Relaxed structures: Fm-3m SrF2(110) on R-3m CuCrO2(01-12)

3 cells of SrF2(110) on 2 of CuCrO2(01-12), with [001] along [2-1-10]; the film is strained by +1.6% and −2.2% in the plane and +0.4% along its normal. The learned potential PET-MAD placed the film on the substrate, for up to three pairs of terminations. DFT then relaxed up to 6 Å on each side of the interface, with the rest of the substrate held and the rest of the film rigid, and the same atoms of each slab alone.

The interface (32 Cr, 32 Cu, 54 F, 64 O and 27 Sr atoms), relaxed in r2SCAN+rVV10:
209
Lattice="5.8661 0 0 -0.0278 11.9734 0 0 0 50.4" pbc="T T F"
O 1.264 2.547 6.839
O 4.199 2.547 6.839
O 1.252 8.534 6.839
O 4.184 8.534 6.839
Cu 1.269 0.777 7.41
Cu 4.211 0.777 7.411
Cr 2.732 3.567 7.428
Cr 5.665 3.57 7.427
Cu 1.264 6.764 7.411
Cu 4.188 6.764 7.41
Cr 2.718 9.557 7.427
Cr 5.651 9.554 7.428
O 1.266 4.933 7.795
O 4.198 4.933 7.795
O 1.251 10.92 7.795
O 4.186 10.92 7.795
O 2.732 3.312 9.348
O 5.666 3.313 9.347
O 2.719 9.299 9.347
O 5.652 9.299 9.348
Cu 2.743 1.535 9.848
Cu 5.672 1.534 9.845
Cr 1.264 4.548 9.787
Cr 4.198 4.548 9.787
Cu 2.725 7.521 9.845
Cu 5.662 7.522 9.848
Cr 1.251 10.535 9.787
Cr 4.184 10.534 9.787
O 2.732 5.744 10.326
O 5.664 5.744 10.326
O 2.717 11.731 10.326
O 5.651 11.73 10.326
O 1.263 4.05 11.73
O 4.196 4.05 11.73
O 1.249 10.036 11.73
O 4.182 10.036 11.73
Cu 1.271 2.288 12.257
Cu 4.204 2.288 12.257
Cr 2.73 5.281 12.257
Cr 5.663 5.281 12.257
Cu 1.257 8.274 12.257
Cu 4.19 8.274 12.257
Cr 2.716 11.268 12.257
Cr 5.649 11.268 12.257
O 1.278 0.525 12.784
O 4.211 0.525 12.784
O 1.264 6.512 12.784
O 4.197 6.512 12.784
O 2.766 4.79 14.181
O 5.699 4.79 14.181
O 2.752 10.776 14.181
O 5.685 10.776 14.181
Cr 1.314 0.034 14.709
Cr 4.247 0.034 14.709
Cu 2.773 3.027 14.709
Cu 5.707 3.027 14.709
Cr 1.3 6.021 14.709
Cr 4.233 6.021 14.709
Cu 2.76 9.014 14.709
Cu 5.693 9.014 14.709
O 2.781 1.265 15.236
O 5.714 1.265 15.236
O 2.767 7.252 15.236
O 5.7 7.252 15.236
O 1.336 5.529 16.633
O 4.269 5.529 16.633
O 1.322 11.516 16.633
O 4.255 11.516 16.633
Cr 2.817 0.774 17.16
Cr 5.75 0.774 17.16
Cu 1.343 3.767 17.16
Cu 4.276 3.767 17.16
Cr 2.803 6.761 17.16
Cr 5.736 6.761 17.16
Cu 1.329 9.754 17.16
Cu 4.263 9.754 17.16
O 1.351 2.005 17.687
O 4.284 2.005 17.687
O 1.337 7.992 17.687
O 4.27 7.992 17.687
O 2.853 0.282 19.084
O 5.786 0.282 19.084
O 2.839 6.269 19.084
O 5.772 6.269 19.084
Cr 1.387 1.514 19.612
Cr 4.32 1.514 19.612
Cu 2.846 4.507 19.612
Cu 5.779 4.507 19.612
Cr 1.373 7.5 19.612
Cr 4.306 7.5 19.612
Cu 2.832 10.494 19.612
Cu 5.765 10.494 19.612
O 2.837 8.727 20.116
O 5.769 8.728 20.114
O 2.851 2.744 20.174
O 5.784 2.742 20.169
O 1.395 7.002 21.52
O 4.332 7.001 21.52
O 1.401 1.051 21.552
O 4.33 1.051 21.551
Cr 2.861 8.23 22.019
Cr 5.792 8.228 22.013
Cu 1.384 11.265 22.036
Cu 4.308 11.265 22.035
Cr 2.864 2.267 22.136
Cr 5.797 2.263 22.128
Cu 1.376 5.24 22.087
Cu 4.35 5.237 22.085
O 1.393 9.481 22.478
O 4.318 9.482 22.483
O 1.389 3.477 22.649
O 4.334 3.475 22.652
O 5.82 7.824 23.942
O 2.888 7.842 23.956
O 2.88 1.804 24.119
O 5.812 1.823 24.102
Cu 2.881 6.027 24.171
Cu 5.813 6.034 24.349
Cr 1.393 9.126 24.345
Cu 2.868 11.929 24.3
Cu 5.83 0.02 24.447
Cr 4.382 9.125 24.353
Cr 1.389 3.131 24.603
Cr 4.37 3.132 24.609
O 2.877 4.351 24.873
O 2.883 10.2 24.947
O 5.82 10.232 24.887
O 5.812 4.347 24.97
F 1.438 2.816 26.648
F 4.295 2.804 26.651
Sr 2.82 5.134 27.144
Sr 2.849 0.877 27.2
F 1.414 7.117 27.153
F 4.233 7.116 27.151
Sr 2.825 9.087 27.423
F 1.4 10.992 27.414
F 4.253 10.993 27.408
Sr 5.762 2.996 29.052
F 1.369 4.936 29.094
F 4.275 4.931 29.09
Sr 5.753 6.994 29.101
F 1.401 1.115 29.181
F 4.274 1.107 29.19
Sr 5.751 11.013 29.242
F 1.335 8.973 29.331
F 4.303 8.973 29.334
Sr 2.833 1.04 31.245
F 1.318 3.022 31.198
F 4.336 3.026 31.197
Sr 2.822 4.984 31.22
F 1.335 6.944 31.221
F 4.302 6.946 31.22
Sr 2.815 8.974 31.289
F 1.352 11.017 31.271
F 4.27 11.018 31.269
F 1.382 1.011 33.279
F 4.282 1.006 33.279
Sr 5.761 3.005 33.28
F 1.373 5.003 33.279
F 4.273 4.997 33.279
Sr 5.752 6.996 33.28
F 1.363 8.994 33.279
F 4.263 8.988 33.279
Sr 5.742 10.987 33.28
Sr 2.832 1.009 35.33
F 1.344 3.002 35.33
F 4.311 3.007 35.329
Sr 2.823 5 35.33
F 1.335 6.993 35.33
F 4.301 6.998 35.329
Sr 2.814 8.991 35.33
F 1.326 10.984 35.33
F 4.292 10.989 35.329
F 1.382 1.011 37.379
F 4.282 1.006 37.38
Sr 5.761 3.005 37.38
F 1.373 5.003 37.379
F 4.273 4.997 37.38
Sr 5.752 6.996 37.38
F 1.363 8.994 37.379
F 4.263 8.988 37.38
Sr 5.742 10.987 37.38
Sr 2.833 1.01 39.406
F 1.344 3.002 39.443
F 4.316 3.005 39.442
Sr 2.824 5.001 39.406
F 1.335 6.993 39.443
F 4.307 6.996 39.442
Sr 2.814 8.992 39.406
F 1.326 10.984 39.443
F 4.297 10.987 39.442
F 1.376 1.008 41.45
F 4.285 1.005 41.448
F 1.367 4.999 41.45
F 4.276 4.996 41.448
F 1.357 8.99 41.45
F 4.267 8.987 41.448
Sr 5.76 3.002 41.544
Sr 5.751 6.993 41.544
Sr 5.742 10.984 41.544
Sr 2.833 1.004 43.365
Sr 2.823 4.995 43.365
Sr 2.814 8.987 43.365
F 1.445 2.997 43.511
F 4.213 3.003 43.508
F 1.436 6.988 43.511
F 4.204 6.994 43.508
F 1.426 10.979 43.511
F 4.195 10.985 43.508

The strained slab of Fm-3m SrF2(110) alone (54 F and 27 Sr atoms), relaxed in r2SCAN+rVV10:
81
Lattice="5.8661 0 0 -0.0278 11.9734 0 0 0 30.24" pbc="T T F"
F 1.437 2.992 6.939
F 4.206 2.998 6.938
F 1.428 6.982 6.938
F 4.197 6.988 6.938
F 1.419 10.974 6.94
F 4.186 10.98 6.938
Sr 2.827 1 7.085
Sr 2.817 4.99 7.085
Sr 2.808 8.982 7.086
Sr 5.754 2.996 8.9
Sr 5.745 6.987 8.899
Sr 5.736 10.979 8.903
F 1.371 1.003 8.999
F 4.282 1 8.998
F 1.361 4.993 8.998
F 4.272 4.99 8.998
F 1.352 8.984 8.999
F 4.263 8.982 8.999
Sr 2.825 1.003 11.044
F 1.335 2.996 11.01
F 4.305 2.999 11.011
Sr 2.816 4.994 11.045
F 1.326 6.988 11.01
F 4.296 6.991 11.01
Sr 2.807 8.984 11.044
F 1.316 10.979 11.009
F 4.287 10.982 11.01
F 1.374 1.006 13.07
F 4.274 1.001 13.071
Sr 5.753 2.999 13.071
F 1.365 4.997 13.07
F 4.265 4.992 13.071
Sr 5.744 6.99 13.071
F 1.356 8.988 13.07
F 4.255 8.983 13.071
Sr 5.734 10.981 13.071
Sr 2.825 1.003 15.121
F 1.336 2.996 15.121
F 4.303 3.002 15.12
Sr 2.815 4.995 15.121
F 1.327 6.987 15.121
F 4.293 6.993 15.12
Sr 2.806 8.986 15.121
F 1.318 10.979 15.121
F 4.284 10.984 15.12
F 1.374 1.006 17.17
F 4.274 1.001 17.171
Sr 5.753 2.999 17.171
F 1.365 4.997 17.17
F 4.265 4.992 17.171
Sr 5.744 6.99 17.171
F 1.356 8.988 17.17
F 4.255 8.983 17.171
Sr 5.734 10.981 17.171
Sr 2.825 1.005 19.197
F 1.336 2.997 19.234
F 4.308 3 19.233
Sr 2.816 4.996 19.197
F 1.327 6.988 19.234
F 4.299 6.991 19.233
Sr 2.806 8.987 19.197
F 1.318 10.979 19.234
F 4.289 10.982 19.233
F 1.368 1.002 21.241
F 4.277 1 21.239
F 1.359 4.994 21.241
F 4.268 4.991 21.239
F 1.35 8.985 21.241
F 4.259 8.982 21.239
Sr 5.752 2.996 21.335
Sr 5.743 6.987 21.335
Sr 5.734 10.979 21.335
Sr 2.825 0.999 23.157
Sr 2.815 4.99 23.157
Sr 2.806 8.981 23.157
F 1.437 2.992 23.302
F 4.205 2.997 23.3
F 1.428 6.983 23.302
F 4.196 6.989 23.3
F 1.418 10.974 23.302
F 4.187 10.98 23.3
